Relaxed structures from a DFT study of Nb on Si's site at the Frank partial of vacancy type in Si (Fd-3m)

They can include metastable forms and reference structures, such as a clean host or a free molecule. Learned potentials proposed many of the starting structures, and made any amorphous part.

The defect in the dipole's cell (NbSi615, charge +1), relaxed in r2SCAN:
616
Lattice="21.269 -20.057 -2.2998 19.0102 20.057 1.6686 0 0 15.3992" pbc="T T T"
Si 34.02 -6.033 -0.564
Si 34.008 -3.633 -0.566
Si 29.57 -3.112 -0.57
Si 36.252 -2.785 -0.59
Si 36.245 -0.391 -0.598
Si 31.845 -7.039 -0.53
Si 23 -13.39 -0.357
Si 23.028 -11.039 -0.365
Si 29.717 -10.607 -0.447
Si 25.257 -10.17 -0.396
Si 25.288 -7.812 -0.401
Si 20.733 -7.306 -0.363
Si 27.478 -6.811 -0.438
Si 20.72 -5 -0.365
Si 27.515 -4.434 -0.434
Si 16.344 -4.168 -0.352
Si 22.92 -4.233 -0.379
Si 18.605 -1.136 -0.39
Si 18.439 -17.277 -0.321
Si 20.713 -16.526 -0.335
Si 20.743 -14.176 -0.334
Si 16.189 -13.316 -0.291
Si 16.201 -10.955 -0.289
Si 18.482 -10.342 -0.327
Si 18.494 -8.025 -0.339
Si 14.021 -6.876 -0.294
Si 14.037 -4.542 -0.333
Si 22.757 -1.954 -0.323
Si 24.869 -1.135 -0.28
Si 11.764 -9.707 -0.189
Si 11.731 -7.319 -0.161
Si 24.732 1.131 -0.212
Si 26.968 1.483 -0.176
Si 7.359 -6.051 -0.081
Si 7.392 -3.634 -0.039
Si 9.662 -2.884 -0.046
Si 0.565 0.389 0.033
Si 2.815 -0.385 0.05
Si 7.316 0.436 0.134
Si 9.552 -0.349 0.242
Si 13.19 -1.364 1.268
Si 32.798 -0.401 1.32
Si 39.694 -0.382 1.317
Si 37.445 0.396 1.303
Si 30.695 -6.307 1.399
Si 30.674 -3.859 1.387
Si 32.856 -2.843 1.364
Si 15.469 -1.136 1.421
Si 30.489 0.443 1.4
Si 30.614 2.958 1.412
Si 32.89 3.674 1.392
Si 32.925 6.089 1.422
Si 26.372 -13.267 1.538
Si 26.397 -10.893 1.524
Si 28.579 -9.899 1.482
Si 28.609 -7.514 1.476
Si 24.119 -7.158 1.531
Si 24.112 -4.831 1.536
Si 26.309 -3.91 1.507
Si 19.613 -1.923 1.545
Si 15.443 1.129 1.518
Si 28.562 7.365 1.496
Si 28.525 9.752 1.524
Si 21.862 -17.291 1.586
Si 24.121 -16.496 1.575
Si 17.324 -14.119 1.625
Si 24.143 -14.134 1.564
Si 19.601 -13.424 1.596
Si 19.624 -11.086 1.593
Si 21.877 -10.324 1.564
Si 15.116 -10.087 1.644
Si 21.892 -7.993 1.557
Si 15.109 -7.743 1.627
Si 17.4 -7.24 1.589
Si 17.419 -4.942 1.575
Si 19.638 -4.228 1.565
Si 12.968 -3.65 1.59
Si 26.107 -1.615 1.638
Si 21.757 -1.153 1.593
Si 27.725 0.173 1.612
Si 17.552 1.95 1.587
Si 23.957 4.189 1.637
Si 26.26 4.578 1.629
Si 26.274 6.915 1.607
Si 21.792 8.038 1.644
Si 21.803 10.357 1.647
Si 24.084 10.98 1.613
Si 24.095 13.342 1.627
Si 12.842 -10.631 1.719
Si 21.703 1.148 1.657
Si 23.845 1.918 1.731
Si 17.366 4.228 1.669
Si 12.78 4.42 1.734
Si 19.566 5.005 1.655
Si 19.553 7.312 1.668
Si 14.995 7.809 1.711
Si 15.022 10.169 1.72
Si 17.251 11.042 1.687
Si 17.276 13.395 1.692
Si 19.532 14.184 1.668
Si 19.558 16.535 1.68
Si 21.832 17.288 1.667
Si 8.416 -6.991 1.828
Si 10.661 -6.363 1.79
Si 10.664 -3.945 1.837
Si 12.805 6.8 1.754
Si 10.558 10.606 1.781
Si 3.974 -3.553 1.916
Si 6.246 -2.803 1.903
Si 3.997 2.796 1.949
Si 10.698 3.143 1.932
Si 6.233 3.654 1.937
Si 6.244 6.047 1.911
Si 8.423 7.047 1.877
Si 6.195 -0.391 2.033
Si 3.956 0.403 1.986
Si 10.571 0.678 2.224
Si 12.615 -0.116 3.136
Si 36.27 -2.784 3.247
Si 36.311 -0.39 3.216
Si 34.073 0.411 3.184
Si 31.854 -7.049 3.309
Si 34.028 -6.038 3.278
Si 34.031 -3.639 3.262
Si 29.429 -3.228 3.331
Si 34.035 2.832 3.298
Si 36.306 3.573 3.279
Si 29.716 -10.604 3.406
Si 27.446 -6.889 3.415
Si 27.444 -4.547 3.428
Si 16.464 -1.899 3.367
Nb 29.122 -0.575 3.449
Si 14.234 1.586 3.438
Si 29.667 4.018 3.377
Si 29.634 6.429 3.408
Si 31.883 7.04 3.363
Si 18.441 -17.277 3.53
Si 20.714 -16.529 3.515
Si 20.741 -14.18 3.517
Si 22.996 -13.399 3.493
Si 23.019 -11.051 3.486
Si 18.492 -10.334 3.524
Si 25.245 -10.196 3.456
Si 18.502 -8.016 3.512
Si 25.261 -7.848 3.453
Si 20.742 -7.298 3.488
Si 20.733 -4.991 3.486
Si 14.037 -4.542 3.517
Si 16.344 -4.168 3.499
Si 22.937 -4.222 3.474
Si 22.774 -1.939 3.513
Si 18.608 -1.136 3.464
Si 24.897 -1.137 3.545
Si 18.555 1.163 3.518
Si 27.373 3.672 3.534
Si 25.183 7.777 3.535
Si 25.177 10.122 3.531
Si 27.45 10.678 3.466
Si 16.208 -13.301 3.56
Si 16.211 -10.942 3.562
Si 14.022 -6.875 3.558
Si 24.919 1.124 3.627
Si 20.698 1.935 3.574
Si 13.98 3.87 3.634
Si 20.663 4.241 3.574
Si 16.169 4.821 3.605
Si 22.881 4.961 3.564
Si 16.163 7.149 3.627
Si 22.896 7.26 3.564
Si 18.389 7.995 3.599
Si 18.404 10.328 3.606
Si 20.658 11.097 3.578
Si 13.9 13.27 3.649
Si 20.681 13.437 3.587
Si 16.129 14.138 3.621
Si 22.958 14.14 3.561
Si 16.145 16.502 3.621
Si 18.405 17.298 3.607
Si 11.766 -9.705 3.662
Si 11.732 -7.318 3.69
Si 27.215 1.34 3.742
Si 11.668 7.493 3.692
Si 11.702 9.885 3.693
Si 13.879 10.891 3.651
Si 7.359 -6.051 3.769
Si 7.391 -3.634 3.81
Si 9.662 -2.884 3.804
Si 9.564 6.319 3.802
Si 2.816 -0.384 3.9
Si 0.566 0.389 3.881
Si 7.369 2.872 3.866
Si 9.552 3.889 3.851
Si 7.312 0.437 3.983
Si 9.549 -0.348 4.091
Si 30.877 0.519 5.021
Si 13.187 -1.365 5.117
Si 33.027 -0.413 5.116
Si 30.72 -6.345 5.247
Si 30.717 -3.917 5.196
Si 32.892 -2.857 5.183
Si 39.698 -0.381 5.17
Si 37.451 0.396 5.155
Si 32.94 3.706 5.246
Si 28.58 -9.9 5.342
Si 28.613 -7.515 5.335
Si 15.466 -1.136 5.27
Si 30.683 2.999 5.291
Si 32.948 6.113 5.274
Si 21.863 -17.291 5.438
Si 24.122 -16.495 5.427
Si 24.143 -14.134 5.416
Si 19.603 -13.424 5.449
Si 26.372 -13.267 5.391
Si 19.625 -11.086 5.445
Si 26.397 -10.893 5.378
Si 21.877 -10.326 5.416
Si 21.89 -7.995 5.411
Si 17.403 -7.237 5.44
Si 24.115 -7.165 5.387
Si 17.423 -4.94 5.424
Si 24.103 -4.84 5.399
Si 19.643 -4.226 5.414
Si 26.297 -3.932 5.374
Si 12.967 -3.651 5.441
Si 19.63 -1.921 5.393
Si 21.779 -1.154 5.441
Si 15.441 1.129 5.369
Si 17.55 1.95 5.437
Si 26.283 6.895 5.441
Si 28.565 7.372 5.353
Si 28.525 9.757 5.378
Si 17.328 -14.118 5.478
Si 15.119 -10.084 5.495
Si 15.112 -7.74 5.478
Si 26.085 -1.641 5.462
Si 21.756 1.146 5.482
Si 23.917 1.903 5.547
Si 17.366 4.228 5.518
Si 23.97 4.18 5.478
Si 26.275 4.55 5.46
Si 19.567 5.005 5.503
Si 19.553 7.312 5.517
Si 21.792 8.038 5.493
Si 21.803 10.357 5.496
Si 17.25 11.043 5.537
Si 24.084 10.98 5.463
Si 24.095 13.343 5.477
Si 17.276 13.396 5.54
Si 19.532 14.186 5.517
Si 19.558 16.536 5.528
Si 21.833 17.29 5.517
Si 12.845 -10.628 5.571
Si 10.66 -6.364 5.64
Si 12.777 4.422 5.585
Si 12.804 6.8 5.603
Si 14.993 7.809 5.561
Si 15.022 10.169 5.569
Si 10.562 10.599 5.624
Si 8.414 -6.99 5.679
Si 10.663 -3.945 5.687
Si 27.761 0.022 5.736
Si 8.422 7.049 5.729
Si 3.974 -3.552 5.766
Si 6.245 -2.803 5.753
Si 3.956 0.404 5.838
Si 3.996 2.796 5.8
Si 10.697 3.143 5.782
Si 6.233 3.655 5.788
Si 6.243 6.048 5.762
Si 6.195 -0.39 5.884
Si 10.567 0.678 6.073
Si 29.819 -0.665 6.815
Si 12.611 -0.117 6.984
Si 34.033 -6.046 7.127
Si 34.034 -3.648 7.107
Si 29.6 -3.152 7.113
Si 36.274 -2.789 7.097
Si 36.338 -0.395 7.085
Si 34.116 0.415 7.061
Si 36.316 3.575 7.135
Si 31.862 -7.063 7.168
Si 16.467 -1.898 7.212
Si 34.051 2.832 7.156
Si 29.655 4.025 7.227
Si 31.885 7.044 7.215
Si 23.001 -13.389 7.345
Si 23.029 -11.038 7.337
Si 29.718 -10.609 7.26
Si 25.259 -10.17 7.307
Si 25.289 -7.812 7.305
Si 20.737 -7.301 7.34
Si 27.481 -6.812 7.268
Si 20.726 -4.994 7.34
Si 27.514 -4.432 7.282
Si 16.346 -4.166 7.348
Si 22.928 -4.227 7.331
Si 18.613 -1.136 7.307
Si 14.227 1.586 7.285
Si 29.639 6.432 7.26
Si 27.448 10.68 7.318
Si 18.446 -17.276 7.385
Si 20.718 -16.525 7.368
Si 20.746 -14.175 7.369
Si 16.194 -13.315 7.41
Si 16.203 -10.953 7.413
Si 18.485 -10.34 7.375
Si 18.498 -8.021 7.363
Si 14.022 -6.874 7.407
Si 14.039 -4.54 7.367
Si 22.792 -1.944 7.362
Si 24.914 -1.13 7.416
Si 18.579 1.164 7.353
Si 20.729 1.932 7.4
Si 27.358 3.669 7.382
Si 20.667 4.238 7.418
Si 22.885 4.953 7.406
Si 22.9 7.253 7.408
Si 25.188 7.763 7.374
Si 18.388 7.996 7.447
Si 25.179 10.113 7.375
Si 20.657 11.098 7.426
Si 20.681 13.437 7.436
Si 22.957 14.142 7.41
Si 11.765 -9.704 7.513
Si 11.732 -7.318 7.54
Si 24.921 1.136 7.487
Si 13.979 3.871 7.483
Si 16.169 4.823 7.453
Si 16.162 7.15 7.476
Si 11.668 7.494 7.542
Si 11.702 9.885 7.543
Si 18.403 10.329 7.455
Si 13.88 10.889 7.501
Si 13.903 13.267 7.496
Si 16.13 14.138 7.47
Si 16.148 16.502 7.469
Si 18.408 17.299 7.457
Si 7.358 -6.049 7.62
Si 27.215 1.357 7.638
Si 7.39 -3.633 7.661
Si 9.661 -2.884 7.654
Si 0.567 0.39 7.736
Si 7.368 2.872 7.716
Si 9.551 3.889 7.701
Si 9.563 6.319 7.653
Si 2.816 -0.384 7.752
Si 7.311 0.437 7.835
Si 9.549 -0.348 7.943
Si 32.962 -0.423 8.936
Si 30.728 0.388 8.856
Si 32.91 -2.862 9.036
Si 13.19 -1.364 8.966
Si 39.705 -0.383 9.029
Si 37.463 0.396 9.02
Si 30.716 -6.321 9.088
Si 30.733 -3.884 9.053
Si 15.47 -1.136 9.116
Si 30.634 2.93 9.107
Si 32.903 3.669 9.092
Si 32.93 6.088 9.124
Si 26.373 -13.264 9.241
Si 26.399 -10.888 9.227
Si 28.579 -9.889 9.188
Si 28.615 -7.5 9.183
Si 24.124 -7.148 9.235
Si 24.124 -4.821 9.245
Si 26.315 -3.876 9.224
Si 19.629 -1.923 9.236
Si 15.444 1.129 9.207
Si 28.562 7.372 9.201
Si 28.526 9.756 9.227
Si 21.862 -17.291 9.291
Si 24.121 -16.495 9.278
Si 17.322 -14.122 9.327
Si 24.144 -14.132 9.267
Si 19.6 -13.424 9.298
Si 19.625 -11.085 9.295
Si 21.879 -10.321 9.266
Si 15.113 -10.089 9.345
Si 21.897 -7.988 9.26
Si 15.109 -7.745 9.327
Si 17.399 -7.24 9.29
Si 17.418 -4.943 9.274
Si 19.637 -4.228 9.266
Si 12.968 -3.649 9.29
Si 21.778 -1.156 9.285
Si 21.745 1.145 9.329
Si 17.554 1.95 9.268
Si 23.966 4.177 9.327
Si 26.268 4.556 9.31
Si 19.567 5.005 9.347
Si 26.279 6.897 9.291
Si 21.792 8.036 9.337
Si 21.803 10.356 9.343
Si 24.083 10.979 9.307
Si 24.094 13.342 9.324
Si 12.84 -10.637 9.42
Si 26.094 -1.584 9.363
Si 23.899 1.901 9.401
Si 17.367 4.228 9.364
Si 12.779 4.422 9.435
Si 19.553 7.312 9.363
Si 14.994 7.809 9.411
Si 15.022 10.17 9.419
Si 17.251 11.043 9.387
Si 17.276 13.396 9.391
Si 19.533 14.185 9.367
Si 19.559 16.536 9.379
Si 21.833 17.289 9.368
Si 8.415 -6.99 9.528
Si 10.66 -6.362 9.489
Si 10.663 -3.945 9.536
Si 12.804 6.801 9.454
Si 10.566 10.59 9.48
Si 3.973 -3.554 9.617
Si 6.244 -2.803 9.604
Si 10.698 3.144 9.632
Si 6.232 3.654 9.639
Si 6.243 6.046 9.614
Si 8.423 7.045 9.582
Si 6.192 -0.39 9.736
Si 27.721 0.11 9.658
Si 3.951 0.403 9.692
Si 3.995 2.795 9.652
Si 10.573 0.679 9.924
Si 29.711 -0.674 10.713
Si 12.62 -0.113 10.833
Si 36.273 -2.787 10.95
Si 36.3 -0.393 10.925
Si 34.06 0.412 10.897
Si 31.856 -7.045 11.015
Si 34.032 -6.042 10.979
Si 34.039 -3.646 10.967
Si 29.587 -3.141 10.971
Si 34.032 2.827 11.002
Si 36.304 3.57 10.982
Si 29.718 -10.603 11.106
Si 27.48 -6.805 11.117
Si 27.511 -4.427 11.128
Si 16.47 -1.9 11.06
Si 14.242 1.587 11.133
Si 29.631 3.993 11.061
Si 29.631 6.411 11.1
Si 31.875 7.032 11.063
Si 18.433 -17.279 11.235
Si 20.71 -16.528 11.217
Si 20.742 -14.178 11.218
Si 22.998 -13.39 11.194
Si 23.029 -11.038 11.186
Si 18.483 -10.342 11.224
Si 25.258 -10.168 11.156
Si 18.497 -8.024 11.211
Si 25.29 -7.809 11.152
Si 20.736 -7.303 11.188
Si 20.728 -4.996 11.187
Si 14.036 -4.542 11.216
Si 16.342 -4.167 11.197
Si 22.93 -4.224 11.175
Si 22.763 -1.944 11.222
Si 18.616 -1.137 11.154
Si 18.554 1.162 11.194
Si 20.696 1.934 11.235
Si 27.329 3.684 11.246
Si 25.181 7.777 11.217
Si 25.176 10.121 11.221
Si 27.448 10.681 11.166
Si 16.188 -13.319 11.259
Si 16.201 -10.957 11.261
Si 14.02 -6.876 11.256
Si 24.87 -1.12 11.276
Si 13.982 3.871 11.333
Si 20.661 4.24 11.265
Si 16.171 4.821 11.302
Si 22.878 4.957 11.252
Si 16.164 7.149 11.326
Si 22.895 7.257 11.255
Si 18.391 7.995 11.297
Si 18.403 10.328 11.306
Si 20.658 11.096 11.276
Si 13.904 13.267 11.35
Si 20.68 13.436 11.286
Si 16.132 14.137 11.322
Si 22.957 14.139 11.26
Si 16.148 16.5 11.322
Si 18.408 17.297 11.309
Si 11.763 -9.706 11.36
Si 11.731 -7.319 11.389
Si 24.853 1.145 11.367
Si 11.669 7.491 11.395
Si 11.705 9.882 11.398
Si 13.881 10.889 11.352
Si 7.358 -6.05 11.469
Si 7.391 -3.634 11.51
Si 9.662 -2.884 11.503
Si 27.129 1.389 11.511
Si 9.565 6.317 11.504
Si 2.811 -0.385 11.61
Si 0.56 0.389 11.598
Si 7.37 2.871 11.566
Si 9.553 3.887 11.552
Si 7.314 0.436 11.684
Si 9.552 -0.349 11.791
Si 30.701 0.383 12.707
Si 13.193 -1.363 12.814
Si 32.933 -0.418 12.8
Si 30.711 -6.31 12.942
Si 30.721 -3.872 12.912
Si 32.898 -2.856 12.889
Si 39.671 -0.382 12.882
Si 37.409 0.393 12.878
Si 30.619 2.922 12.948
Si 32.888 3.664 12.941
Si 28.58 -9.889 13.035
Si 28.616 -7.5 13.029
Si 15.472 -1.136 12.965
Si 32.924 6.082 12.972
Si 28.557 7.366 13.044
Si 21.862 -17.291 13.137
Si 24.122 -16.494 13.125
Si 24.144 -14.132 13.114
Si 19.596 -13.427 13.147
Si 26.373 -13.263 13.088
Si 19.623 -11.087 13.143
Si 26.399 -10.888 13.075
Si 21.877 -10.322 13.114
Si 21.895 -7.99 13.108
Si 17.396 -7.242 13.138
Si 24.122 -7.148 13.082
Si 17.416 -4.945 13.122
Si 24.121 -4.821 13.091
Si 19.634 -4.231 13.112
Si 26.309 -3.873 13.069
Si 12.968 -3.649 13.139
Si 19.617 -1.925 13.094
Si 21.761 -1.154 13.144
Si 15.451 1.129 13.063
Si 17.561 1.949 13.128
Si 26.265 6.926 13.139
Si 28.525 9.752 13.073
Si 17.317 -14.126 13.176
Si 15.112 -10.091 13.193
Si 15.107 -7.747 13.175
Si 26.078 -1.581 13.202
Si 21.671 1.145 13.177
Si 23.801 1.92 13.24
Si 17.368 4.227 13.215
Si 23.947 4.191 13.182
Si 26.244 4.599 13.15
Si 19.568 5.003 13.199
Si 19.554 7.31 13.215
Si 21.793 8.035 13.189
Si 21.804 10.355 13.194
Si 17.251 11.043 13.239
Si 24.084 10.977 13.16
Si 24.095 13.34 13.175
Si 17.274 13.396 13.245
Si 19.531 14.185 13.219
Si 19.554 16.535 13.233
Si 21.83 17.288 13.219
Si 12.838 -10.638 13.268
Si 10.66 -6.363 13.339
Si 12.781 4.42 13.285
Si 12.806 6.8 13.306
Si 14.995 7.809 13.262
Si 15.022 10.17 13.272
Si 10.563 10.603 13.328
Si 8.415 -6.991 13.377
Si 10.664 -3.945 13.386
Si 8.423 7.05 13.429
Si 3.974 -3.555 13.466
Si 6.246 -2.804 13.453
Si 27.696 0.121 13.489
Si 3.959 0.403 13.539
Si 3.998 2.796 13.501
Si 10.7 3.142 13.482
Si 6.234 3.655 13.488
Si 6.245 6.049 13.462
Si 6.198 -0.391 13.584
Si 10.573 0.677 13.773
Si 29.68 -0.616 14.619
Si 12.62 -0.116 14.683
Si 33.977 0.403 14.793
Si 36.292 3.566 14.832
Si 16.461 -1.899 14.913
Si 34.016 2.821 14.854
Si 29.629 3.995 14.908
Si 29.627 6.411 14.945
Si 31.872 7.032 14.91
Si 14.24 1.585 14.984
Si 27.448 10.678 15.015
Si 18.556 1.164 15.063
Si 20.699 1.936 15.116
Si 27.316 3.749 15.078
Si 20.659 4.241 15.122
Si 22.875 4.963 15.112
Si 22.894 7.261 15.113
Si 25.182 7.775 15.082
Si 18.391 7.994 15.147
Si 25.176 10.12 15.079
Si 20.659 11.095 15.126
Si 20.681 13.435 15.136
Si 22.959 14.139 15.11
Si 13.983 3.869 15.183
Si 16.172 4.82 15.153
Si 16.164 7.148 15.177
Si 11.668 7.496 15.244
Si 11.7 9.89 15.247
Si 18.405 10.327 15.156
Si 13.878 10.893 15.204
Si 13.896 13.273 15.205
Si 16.126 14.14 15.175
Si 16.137 16.505 15.18
Si 18.399 17.298 15.163
Si 7.371 2.871 15.415
Si 9.553 3.888 15.4
Si 9.566 6.318 15.351
